Relaxed structures from a DFT study of a Si vacancy near the interface of SiO2 on Si(001) (model 3)

They can include metastable forms and reference structures, such as a clean host or a free molecule. Learned potentials proposed many of the starting structures, and made any amorphous part.

A periodic cell (H6O69Si132, charge -4), relaxed in r2SCAN:
207
Lattice="10.8886 0 0 0 10.8886 0 0.5359 0.1607 30.0152" pbc="T T T"
O 2.854 8.157 0.16
O 8.358 2.657 0.276
Si 4.439 4.078 0.704
Si 1.715 7.069 0.691
Si 3.967 9.271 0.699
Si 1.339 1.28 0.791
Si 7.513 7.351 0.84
Si 9.188 9.062 0.813
Si 7.288 1.528 0.857
Si 9.468 3.713 0.916
Si 2.867 5.377 1.912
Si 8.382 5.482 2.015
Si 0.13 8.174 2.025
Si 5.62 8.177 1.996
Si 2.863 10.885 2.018
Si 5.716 2.745 2.108
Si 8.334 10.788 2.155
Si 0.058 2.54 2.259
Si 4.28 6.74 3.335
Si 4.255 1.361 3.371
Si 1.509 4.048 3.363
Si 7.027 4.142 3.45
Si 9.752 6.761 3.436
Si 1.486 9.537 3.402
Si 6.878 9.52 3.486
Si 9.645 1.184 3.614
Si 2.887 2.712 4.718
Si 2.895 8.127 4.661
Si 8.314 2.703 4.795
Si 0.2 5.397 4.78
Si 5.658 5.465 4.809
Si 8.329 8.123 4.763
Si 5.558 10.903 4.802
Si 0.158 10.748 4.912
Si 1.54 1.327 6.11
Si 9.692 4.039 6.13
Si 4.26 4.069 6.088
Si 1.556 6.812 6.092
Si 4.226 9.472 6.102
Si 6.949 1.347 6.153
Si 7.091 6.749 6.229
Si 9.697 9.342 6.26
Si 2.883 5.428 7.431
Si 0.182 2.699 7.456
Si 5.59 2.731 7.473
Si 5.627 8.149 7.473
Si 2.861 10.848 7.459
Si 8.316 10.838 7.489
Si 8.55 5.447 7.648
Si 11.02 7.887 7.641
Si 4.134 1.434 8.783
Si 9.655 1.371 8.829
Si 6.976 4.101 8.799
Si 1.294 4.307 8.761
Si 4.21 6.819 8.821
Si 1.464 9.482 8.779
Si 6.948 9.509 8.878
Si 10.394 6.065 9.378
Si 8.427 7.992 10.026
Si 5.507 0.073 10.136
Si 2.727 2.861 10.093
Si 8.299 2.766 10.207
Si 5.605 5.465 10.155
Si 2.794 8.162 10.186
Si 10.998 10.854 10.155
Si 1.242 6.698 11.249
Si 9.718 4.327 11.301
Si 9.55 9.482 11.442
Si 1.459 1.41 11.462
Si 6.85 1.423 11.514
Si 4.176 4.132 11.482
Si 6.96 6.873 11.489
Si 4.147 9.608 11.485
Si 10.969 2.828 12.711
Si 2.77 5.534 12.73
Si 10.934 8.09 12.736
Si 8.298 5.459 12.832
Si 5.54 8.245 12.772
Si 8.187 10.867 12.771
Si 2.799 0.078 12.89
Si 5.505 2.808 12.929
Si 9.575 1.386 13.983
Si 1.514 4.099 14.118
Si 4.189 6.906 14.104
Si 1.369 9.461 14.054
Si 6.846 9.549 14.215
Si 4.155 1.44 14.335
Si 6.925 4.202 14.27
Si 9.622 6.815 14.25
Si 10.825 10.789 15.31
Si 8.321 2.708 15.465
Si 11.064 5.42 15.517
Si 2.763 8.209 15.454
Si 5.709 5.807 15.563
Si 8.223 8.203 15.595
Si 5.54 10.931 15.643
Si 2.993 3.03 15.672
O 1.012 0.849 16.128
Si 10.057 3.679 16.709
Si 4.183 4.673 16.785
Si 1.755 6.585 16.817
Si 9.354 9.779 16.836
Si 7.237 1.18 16.875
Si 3.972 9.63 16.855
Si 0.772 2.049 17.177
O 2.28 2.658 17.181
Si 6.881 7.133 17.21
O 2.982 5.645 17.392
O 8.314 10.936 17.419
H 3.086 10.539 17.643
O 4.977 4.039 18.085
H 9.682 4.045 18.093
O 6.732 2.023 18.206
O 1.042 7.221 18.157
O 9.96 9.035 18.201
Si 5.364 8.526 18.335
O 11.186 1.323 18.564
Si 6.268 3.44 18.826
O 7.513 4.486 18.927
O 9.53 6.464 18.943
Si 10.586 7.703 18.883
Si 7.943 6.064 19.101
O 5.976 9.805 19.231
O 4.775 7.519 19.535
Si 10.884 1.265 20.127
O 5.78 3.158 20.343
O 11.033 8.134 20.396
O 9.294 1.183 20.506
O 4.653 0.789 20.737
O 7.728 6.326 20.734
Si 5.638 10.396 20.692
O 0.663 10.788 20.722
O 0.608 2.6 20.781
O 3.216 2.925 21.049
Si 4.577 7.67 21.128
Si 4.703 2.34 21.201
Si 10.912 9.431 21.338
O 1.589 4.957 21.442
O 7.012 10.891 21.374
O 3.055 7.252 21.501
O 4.906 9.211 21.542
Si 8.574 0.235 21.612
Si 1.759 3.336 21.62
O 9.329 9.693 21.611
O 5.533 6.706 22.009
Si 7.028 6.112 22.172
Si 2.342 6.072 22.338
O 6.979 4.549 22.637
O 5.222 2.503 22.736
O 0.769 9.164 22.744
O 8.748 0.911 23.066
O 1.527 2.847 23.142
O 3.476 5.242 23.145
O 1.348 6.707 23.437
O 7.749 6.928 23.385
Si 6.206 3.475 23.583
H 1.98 3.278 23.875
Si 0.678 8.088 23.941
O 10.038 7.774 24.282
O 7.216 2.535 24.424
Si 8.106 1.184 24.516
O 5.335 4.31 24.664
Si 3.933 5.099 24.681
Si 8.611 7.206 24.729
O 7.202 10.786 24.961
O 1.413 8.666 25.237
O 4.093 6.555 25.343
O 2.751 4.208 25.351
O 9.344 1.442 25.519
O 8.796 5.814 25.548
O 7.962 8.347 25.687
O 5.452 8.814 25.777
H 2.895 10.585 25.917
Si 6.9 9.543 25.979
O 0.787 2.667 26.193
Si 4.561 7.632 26.468
Si 2.166 9.431 26.455
Si 10.177 2.215 26.672
Si 2.063 3.544 26.669
O 9.375 3.593 26.989
Si 9.014 5.179 27.035
O 3.238 8.353 27.061
O 3.169 2.589 27.344
O 5.333 4.12 27.435
O 1.081 9.942 27.527
O 6.962 10.165 27.468
O 1.657 4.749 27.642
O 5.41 6.796 27.565
O 10.233 5.99 27.745
O 5.409 1.407 27.772
O 7.624 5.357 27.821
O 10.351 1.152 27.875
Si 4.614 2.788 28.058
Si 6.047 5.41 28.149
Si 6.179 0.199 28.569
Si 11.059 10.756 28.612
Si 0.612 5.482 28.652
O 9.977 9.737 29.236
O 5.12 10.145 29.338
O 1.423 6.675 29.358
H 7.733 7.27 29.422
O 7.239 0.906 29.537
O 4.457 3.095 29.624
O 10.93 4.373 29.655
O 5.803 5.312 29.738
O 1.078 0.376 29.822
H 2.395 2.45 29.875

A periodic cell (H6O69Si132, charge -4), relaxed in r2SCAN:
207
Lattice="10.8886 0 0 0 10.8886 0 0.5359 0.1607 30.0152" pbc="T T T"
O 2.819 8.207 0.154
O 8.329 2.724 0.252
Si 4.438 4.125 0.703
Si 1.682 7.108 0.666
Si 3.941 9.32 0.676
Si 1.312 1.319 0.774
Si 7.271 1.585 0.836
Si 7.476 7.403 0.827
Si 9.163 9.125 0.816
Si 9.438 3.788 0.884
Si 2.854 5.424 1.905
Si 2.846 0.047 2.016
Si 8.346 5.537 2.025
Si 0.109 8.206 2.025
Si 5.586 8.225 1.994
Si 5.715 2.801 2.133
Si 0.04 2.62 2.228
Si 8.32 10.877 2.162
Si 4.268 6.769 3.35
Si 4.246 1.403 3.379
Si 1.497 4.101 3.364
Si 1.468 9.575 3.396
Si 7.021 4.197 3.495
Si 9.729 6.801 3.455
Si 6.857 9.582 3.457
Si 9.621 1.316 3.617
Si 2.881 2.761 4.741
Si 2.851 8.148 4.689
Si 5.551 0.067 4.82
Si 0.164 5.409 4.809
Si 8.262 8.171 4.759
Si 8.361 2.841 4.902
Si 5.662 5.546 4.858
Si 0.14 10.845 4.866
Si 1.517 1.374 6.117
Si 4.257 4.121 6.117
Si 1.477 6.844 6.122
Si 4.176 9.525 6.093
Si 6.934 1.441 6.159
Si 9.658 9.457 6.168
Si 9.645 4.255 6.324
Si 7.118 6.793 6.304
Si 0.14 2.73 7.449
Si 5.579 8.184 7.426
Si 5.641 2.835 7.53
Si 2.845 5.455 7.453
Si 2.812 10.857 7.471
Si 8.278 10.883 7.463
Si 10.79 7.908 7.558
Si 8.927 6.053 8.067
Si 4.206 1.396 8.749
Si 7.135 4.285 8.72
Si 1.364 9.421 8.71
Si 9.647 1.366 8.818
Si 1.47 4.09 8.823
Si 4.221 6.817 8.812
Si 6.904 9.528 8.835
Si 10.799 5.483 9.891
Si 8.324 7.958 9.862
Si 2.851 2.715 10.135
Si 8.258 2.759 10.145
Si 5.615 5.427 10.129
Si 2.77 8.154 10.123
Si 10.98 10.814 10.13
Si 5.515 10.931 10.126
Si 9.527 9.382 11.342
Si 1.368 6.684 11.356
Si 6.961 6.842 11.445
Si 1.482 1.32 11.462
Si 6.867 1.391 11.497
Si 4.225 4.086 11.486
Si 9.695 4.095 11.46
Si 4.143 9.562 11.465
Si 10.913 8.052 12.722
Si 8.2 10.788 12.721
Si 11.025 2.691 12.803
Si 8.299 5.439 12.83
Si 2.834 5.45 12.788
Si 5.549 8.196 12.754
Si 5.539 2.765 12.935
Si 2.816 10.901 12.901
Si 9.572 1.27 13.998
Si 1.377 9.398 14.049
Si 4.227 6.86 14.121
Si 1.539 4.041 14.162
Si 6.853 9.508 14.193
Si 4.176 1.396 14.332
Si 6.95 4.155 14.277
Si 9.633 6.77 14.259
Si 10.845 10.713 15.329
Si 8.343 2.651 15.457
Si 11.072 5.375 15.534
Si 2.775 8.149 15.45
Si 5.74 5.757 15.579
Si 8.228 8.166 15.587
Si 5.56 10.889 15.633
Si 3.026 2.972 15.698
O 1.027 0.803 16.114
Si 10.072 3.622 16.71
Si 4.205 4.628 16.801
Si 1.771 6.539 16.829
Si 3.981 9.592 16.834
Si 9.362 9.73 16.846
Si 7.25 1.138 16.875
Si 0.791 1.996 17.174
O 2.305 2.591 17.199
Si 6.899 7.101 17.218
O 2.997 5.596 17.401
O 8.327 10.894 17.423
H 3.096 10.502 17.621
O 4.996 4.01 18.109
H 9.682 3.972 18.096
O 6.751 1.989 18.204
O 1.061 7.184 18.169
O 9.957 8.98 18.21
Si 5.366 8.499 18.326
O 11.198 1.268 18.556
Si 6.292 3.402 18.835
O 7.534 4.452 18.941
Si 10.6 7.658 18.894
O 9.553 6.412 18.955
Si 7.96 6.031 19.104
O 5.965 9.785 19.223
O 4.758 7.5 19.521
Si 10.899 1.231 20.119
O 5.812 3.111 20.353
O 11.037 8.102 20.407
O 9.308 1.156 20.497
O 7.733 6.319 20.73
Si 5.639 10.37 20.689
O 0.676 10.757 20.723
O 4.654 0.762 20.757
O 0.629 2.569 20.763
O 3.235 2.918 21.038
Si 4.564 7.647 21.114
Si 4.715 2.317 21.208
Si 10.919 9.405 21.343
O 1.589 4.934 21.435
O 7.02 10.862 21.36
O 3.04 7.239 21.494
O 4.911 9.181 21.537
Si 8.581 0.217 21.605
Si 1.773 3.314 21.606
O 9.339 9.676 21.621
O 5.515 6.668 21.981
Si 7.017 6.104 22.16
Si 2.333 6.056 22.332
O 6.986 4.542 22.631
O 5.221 2.499 22.745
O 0.778 9.144 22.75
O 8.744 0.913 23.051
O 1.544 2.821 23.128
O 3.473 5.237 23.14
O 1.335 6.683 23.434
O 7.709 6.944 23.373
Si 6.208 3.477 23.581
H 1.995 3.256 23.86
Si 0.663 8.063 23.939
O 10.015 7.757 24.253
O 7.221 2.543 24.423
Si 8.112 1.192 24.504
O 5.342 4.323 24.658
Si 3.936 5.108 24.674
Si 8.583 7.211 24.711
O 7.207 10.796 24.951
O 2.759 4.215 25.349
O 4.093 6.569 25.329
O 1.373 8.629 25.255
O 9.355 1.454 25.5
O 8.754 5.813 25.52
O 7.954 8.357 25.678
O 5.446 8.837 25.764
H 2.847 10.578 25.874
Si 6.896 9.558 25.97
O 0.785 2.693 26.193
Si 2.138 9.426 26.444
Si 4.556 7.652 26.452
Si 10.173 2.234 26.66
Si 2.06 3.571 26.668
O 9.364 3.61 26.972
Si 8.999 5.195 27.009
O 3.232 8.369 27.048
O 3.157 2.622 27.363
O 5.322 4.151 27.43
O 5.411 6.824 27.55
O 1.067 9.95 27.525
O 6.955 10.191 27.457
O 1.653 4.79 27.624
O 10.224 6.028 27.683
O 5.4 1.439 27.753
O 7.622 5.377 27.818
O 10.342 1.171 27.863
Si 4.61 2.818 28.06
Si 6.044 5.44 28.14
Si 6.17 0.232 28.551
Si 0.595 5.534 28.611
Si 11.045 10.774 28.602
O 9.953 9.766 29.23
O 1.392 6.733 29.321
O 5.105 10.18 29.314
H 7.74 7.34 29.395
O 7.223 0.948 29.521
O 4.478 3.119 29.632
O 10.889 4.44 29.614
O 5.8 5.352 29.728
O 1.06 0.397 29.814
H 2.384 2.467 29.843

A periodic cell (H6O69Si132, charge -3, net moment 1 μB), relaxed in r2SCAN:
207
Lattice="10.8886 0 0 0 10.8886 0 0.5359 0.1607 30.0152" pbc="T T T"
O 2.86 8.148 0.171
O 8.363 2.649 0.28
Si 4.441 4.077 0.689
Si 1.715 7.059 0.681
Si 3.975 9.266 0.691
Si 1.336 1.264 0.776
Si 7.29 1.519 0.846
Si 7.512 7.338 0.828
Si 9.19 9.056 0.802
Si 9.473 3.71 0.906
Si 2.876 5.373 1.914
Si 8.381 5.473 2.016
Si 0.135 8.166 2.02
Si 5.629 8.167 1.997
Si 2.866 10.879 2.013
Si 5.716 2.738 2.1
Si 8.339 10.784 2.155
Si 0.069 2.538 2.252
Si 4.295 6.727 3.338
Si 4.261 1.351 3.367
Si 1.517 4.043 3.362
Si 7.029 4.126 3.448
Si 9.757 6.752 3.434
Si 1.495 9.527 3.4
Si 6.89 9.509 3.487
Si 9.66 1.176 3.609
Si 2.89 2.702 4.719
Si 2.903 8.119 4.665
Si 8.321 2.688 4.795
Si 0.204 5.391 4.783
Si 5.663 5.449 4.816
Si 8.335 8.11 4.775
Si 5.565 10.893 4.801
Si 0.167 10.734 4.917
Si 1.541 1.322 6.111
Si 9.692 4.032 6.128
Si 4.259 4.058 6.09
Si 1.563 6.804 6.092
Si 4.229 9.47 6.105
Si 6.954 1.335 6.155
Si 7.089 6.744 6.239
Si 9.703 9.331 6.274
Si 2.887 5.421 7.434
Si 0.178 2.691 7.455
Si 5.591 2.72 7.472
Si 5.628 8.144 7.479
Si 2.864 10.847 7.46
Si 8.321 10.827 7.495
Si 8.552 5.429 7.655
Si 0.151 7.877 7.657
Si 4.146 1.421 8.785
Si 9.653 1.367 8.831
Si 6.968 4.093 8.798
Si 1.294 4.296 8.757
Si 4.21 6.816 8.825
Si 1.468 9.488 8.785
Si 6.971 9.483 8.882
Si 10.402 6.047 9.4
Si 5.524 0.06 10.14
Si 2.735 2.855 10.097
Si 8.447 7.977 10.073
Si 8.284 2.755 10.201
Si 5.603 5.464 10.158
Si 2.808 8.178 10.187
Si 10.997 10.857 10.159
Si 9.677 4.334 11.29
Si 1.257 6.739 11.261
Si 1.457 1.416 11.461
Si 6.841 1.426 11.523
Si 4.173 4.135 11.484
Si 6.947 6.872 11.505
Si 9.554 9.497 11.463
Si 4.15 9.62 11.494
Si 10.971 2.854 12.695
Si 2.765 5.534 12.732
Si 8.286 5.466 12.846
Si 10.936 8.107 12.754
Si 5.537 8.259 12.783
Si 8.182 10.881 12.784
Si 2.796 0.09 12.895
Si 5.498 2.814 12.936
Si 9.57 1.416 13.977
Si 1.508 4.107 14.122
Si 4.182 6.924 14.111
Si 1.373 9.476 14.065
Si 6.845 9.558 14.227
Si 4.152 1.444 14.341
Si 6.919 4.203 14.28
Si 9.622 6.819 14.257
Si 10.825 10.815 15.301
Si 8.319 2.719 15.476
Si 11.062 5.425 15.523
Si 2.758 8.222 15.469
Si 5.697 5.804 15.567
Si 8.225 8.209 15.599
Si 5.534 10.937 15.65
Si 2.986 3.03 15.677
O 1.012 0.87 16.118
Si 10.056 3.688 16.719
Si 4.174 4.67 16.794
Si 1.751 6.59 16.824
Si 9.356 9.793 16.831
Si 7.231 1.185 16.88
Si 3.962 9.647 16.867
Si 0.767 2.055 17.186
O 2.275 2.668 17.185
Si 6.864 7.149 17.202
O 2.979 5.65 17.392
O 8.31 10.941 17.411
H 3.072 10.563 17.638
O 4.969 4.034 18.086
H 9.684 4.062 18.101
O 6.725 2.023 18.207
O 1.036 7.219 18.161
O 9.977 9.051 18.183
Si 5.354 8.544 18.346
O 11.174 1.315 18.558
Si 6.262 3.44 18.829
O 7.507 4.488 18.903
O 9.51 6.487 18.922
Si 10.58 7.715 18.881
Si 7.932 6.063 19.089
O 5.976 9.818 19.233
O 4.776 7.527 19.536
Si 10.882 1.268 20.126
O 5.782 3.165 20.346
O 11.019 8.141 20.393
O 9.294 1.192 20.507
O 4.649 0.798 20.735
O 7.709 6.329 20.713
Si 5.635 10.408 20.697
O 0.661 10.791 20.72
O 0.615 2.608 20.758
O 3.219 2.94 21.049
Si 4.575 7.678 21.132
Si 4.702 2.348 21.206
Si 10.907 9.437 21.341
O 1.584 4.965 21.438
O 7.01 10.904 21.373
O 3.054 7.256 21.497
O 4.904 9.219 21.541
Si 8.573 0.245 21.615
Si 1.756 3.345 21.612
O 9.325 9.7 21.61
O 5.534 6.715 22.01
Si 7.026 6.115 22.164
Si 2.342 6.076 22.336
O 6.979 4.552 22.63
O 5.226 2.507 22.738
O 0.766 9.165 22.743
O 8.748 0.919 23.068
O 1.513 2.848 23.13
O 3.476 5.242 23.138
O 1.355 6.712 23.44
O 7.765 6.928 23.367
Si 6.21 3.481 23.582
H 1.969 3.272 23.865
Si 0.682 8.092 23.942
O 10.046 7.773 24.292
O 7.22 2.543 24.427
Si 8.102 1.187 24.516
O 5.34 4.319 24.661
Si 3.932 5.099 24.673
Si 8.614 7.205 24.72
O 7.194 10.79 24.956
O 1.419 8.678 25.235
O 2.754 4.202 25.344
O 4.085 6.554 25.34
O 9.338 1.432 25.527
O 8.79 5.813 25.544
O 7.956 8.345 25.673
O 5.446 8.815 25.774
H 2.902 10.591 25.935
Si 6.896 9.541 25.965
O 0.789 2.658 26.188
Si 4.558 7.63 26.462
Si 2.171 9.431 26.457
Si 10.179 2.21 26.669
Si 2.066 3.536 26.657
O 9.381 3.591 26.989
Si 9.014 5.176 27.027
O 3.238 8.35 27.067
O 3.171 2.583 27.339
O 5.337 4.112 27.433
O 1.085 9.935 27.537
O 6.965 10.158 27.46
O 1.66 4.738 27.637
O 5.412 6.792 27.558
O 10.233 5.988 27.741
O 5.41 1.401 27.777
O 7.629 5.351 27.825
O 10.357 1.152 27.881
Si 4.614 2.783 28.051
Si 6.05 5.408 28.138
Si 6.185 0.19 28.558
Si 0.615 5.475 28.638
Si 11.053 10.747 28.607
O 9.965 9.725 29.228
O 5.131 10.135 29.337
O 1.427 6.665 29.353
H 7.741 7.264 29.409
O 7.247 0.892 29.533
O 4.452 3.092 29.621
O 10.934 4.373 29.653
O 5.804 5.312 29.731
O 1.05 0.348 29.847
H 2.391 2.414 29.84

A periodic cell (H6O69Si132, charge -3, net moment 1 μB), relaxed in r2SCAN:
207
Lattice="10.8886 0 0 0 10.8886 0 0.5359 0.1607 30.0152" pbc="T T T"
O 2.807 8.218 0.155
O 8.316 2.734 0.252
Si 4.414 4.135 0.69
Si 1.661 7.125 0.651
Si 3.929 9.334 0.663
Si 1.298 1.332 0.767
Si 7.254 1.594 0.821
Si 7.466 7.421 0.812
Si 9.153 9.146 0.81
Si 9.427 3.801 0.87
Si 2.824 5.436 1.895
Si 2.834 0.061 2.006
Si 8.335 5.554 2.009
Si 0.098 8.231 2.017
Si 5.576 8.238 1.98
Si 5.694 2.806 2.114
Si 10.916 2.639 2.222
Si 8.306 10.898 2.162
Si 4.233 6.792 3.317
Si 4.231 1.414 3.37
Si 1.478 4.113 3.369
Si 9.717 6.819 3.436
Si 1.456 9.599 3.392
Si 6.843 9.595 3.448
Si 7.002 4.205 3.463
Si 9.619 1.333 3.615
Si 2.858 2.764 4.736
Si 2.834 8.165 4.68
Si 8.272 8.203 4.745
Si 5.537 0.075 4.808
Si 0.166 5.463 4.806
Si 5.592 5.521 4.794
Si 8.326 2.849 4.887
Si 0.127 10.861 4.87
Si 1.489 1.404 6.129
Si 4.223 4.122 6.112
Si 1.473 6.883 6.141
Si 4.149 9.551 6.081
Si 6.926 1.433 6.152
Si 6.992 6.836 6.186
Si 9.678 9.453 6.183
Si 9.648 4.262 6.287
Si 5.538 8.208 7.428
Si 5.602 2.805 7.504
Si 11.018 2.77 7.492
Si 2.834 5.469 7.459
Si 2.795 10.874 7.475
Si 8.289 10.885 7.454
Si 10.782 7.892 7.609
Si 8.547 5.892 7.794
Si 1.377 9.418 8.714
Si 4.208 1.375 8.763
Si 9.648 1.364 8.825
Si 7.042 4.22 8.761
Si 4.213 6.82 8.82
Si 6.935 9.498 8.811
Si 1.469 4.129 8.861
Si 8.347 7.869 9.825
Si 10.877 5.575 9.993
Si 2.854 2.709 10.143
Si 2.788 8.163 10.144
Si 10.995 10.809 10.129
Si 5.551 10.91 10.128
Si 8.294 2.771 10.165
Si 5.59 5.428 10.158
Si 9.567 9.328 11.313
Si 1.46 6.682 11.442
Si 1.496 1.308 11.472
Si 6.901 1.379 11.498
Si 4.238 4.054 11.509
Si 9.745 4.115 11.474
Si 6.984 6.809 11.454
Si 4.175 9.557 11.476
Si 10.95 8.041 12.745
Si 8.235 10.751 12.697
Si 11.044 2.675 12.814
Si 8.328 5.424 12.85
Si 5.58 8.185 12.757
Si 5.57 2.74 12.945
Si 2.901 5.426 12.851
Si 2.84 10.894 12.908
Si 9.602 1.233 13.992
Si 1.408 9.392 14.067
Si 1.558 4.021 14.184
Si 4.285 6.852 14.158
Si 6.884 9.498 14.19
Si 4.197 1.385 14.342
Si 6.979 4.134 14.288
Si 9.657 6.765 14.272
Si 10.876 10.699 15.348
Si 8.377 2.617 15.449
Si 11.093 5.366 15.546
Si 2.804 8.137 15.464
Si 5.774 5.729 15.614
Si 8.256 8.167 15.594
Si 5.587 10.875 15.631
Si 3.043 2.954 15.718
O 1.049 0.815 16.108
Si 10.093 3.607 16.713
Si 4.218 4.611 16.826
Si 1.787 6.532 16.846
Si 4.001 9.592 16.836
Si 7.273 1.125 16.878
Si 9.39 9.723 16.865
Si 0.813 1.987 17.192
O 2.33 2.575 17.22
Si 6.916 7.109 17.226
O 3.013 5.586 17.409
O 8.347 10.883 17.429
H 3.114 10.518 17.6
O 5.002 3.993 18.132
H 9.667 3.957 18.086
O 6.766 1.985 18.192
O 1.075 7.18 18.179
O 9.968 8.966 18.225
Si 5.374 8.506 18.339
O 11.203 1.242 18.554
Si 6.308 3.388 18.846
O 7.544 4.445 18.929
Si 10.615 7.647 18.913
O 9.568 6.399 18.958
Si 7.976 6.018 19.105
O 5.973 9.789 19.229
O 4.76 7.5 19.518
Si 10.911 1.219 20.124
O 5.845 3.087 20.362
O 11.044 8.091 20.424
O 9.321 1.151 20.5
O 0.652 2.561 20.745
O 7.725 6.322 20.717
Si 5.645 10.37 20.7
O 0.687 10.745 20.727
O 4.658 0.76 20.766
O 3.255 2.933 21.02
Si 4.56 7.645 21.114
Si 4.725 2.316 21.213
O 1.59 4.931 21.434
Si 10.926 9.4 21.357
O 7.029 10.859 21.364
O 3.036 7.238 21.487
O 4.914 9.177 21.537
Si 8.589 0.216 21.61
Si 1.789 3.312 21.595
O 9.346 9.673 21.626
O 5.512 6.662 21.973
Si 7.015 6.105 22.154
Si 2.332 6.054 22.33
O 6.989 4.544 22.624
O 5.219 2.506 22.752
O 0.78 9.143 22.765
O 8.749 0.917 23.053
O 1.567 2.804 23.113
O 3.476 5.239 23.135
O 1.339 6.681 23.437
O 7.705 6.95 23.363
Si 6.21 3.486 23.583
H 2.013 3.241 23.846
Si 0.66 8.054 23.948
O 10.012 7.742 24.252
O 7.225 2.552 24.424
Si 8.109 1.198 24.502
O 5.348 4.338 24.658
Si 3.937 5.114 24.67
Si 8.573 7.213 24.705
O 7.198 10.806 24.945
O 2.762 4.218 25.345
O 4.084 6.575 25.329
O 1.356 8.616 25.274
O 9.347 1.454 25.508
O 8.726 5.817 25.523
O 7.948 8.366 25.669
O 5.438 8.844 25.756
H 2.825 10.582 25.864
Si 6.888 9.565 25.957
O 0.773 2.708 26.185
Si 4.548 7.661 26.446
Si 2.128 9.428 26.445
Si 10.166 2.245 26.656
Si 2.05 3.582 26.657
O 9.353 3.616 26.977
Si 8.98 5.2 27.008
O 3.23 8.381 27.053
O 3.139 2.629 27.366
O 5.304 4.162 27.433
O 6.944 10.196 27.449
O 5.405 6.837 27.549
O 1.066 9.956 27.54
O 1.643 4.804 27.614
O 10.204 6.036 27.684
O 5.391 1.452 27.753
O 7.61 5.379 27.833
O 10.345 1.19 27.868
Si 4.593 2.827 28.054
Si 6.03 5.451 28.136
Si 6.161 0.239 28.537
Si 0.582 5.543 28.597
Si 11.038 10.788 28.599
O 9.937 9.786 29.23
O 1.374 6.745 29.316
O 5.094 10.192 29.308
H 7.731 7.352 29.383
O 7.216 0.945 29.517
O 4.457 3.125 29.629
O 10.888 4.45 29.612
O 5.774 5.367 29.728
O 1.038 0.401 29.831
H 2.36 2.479 29.83
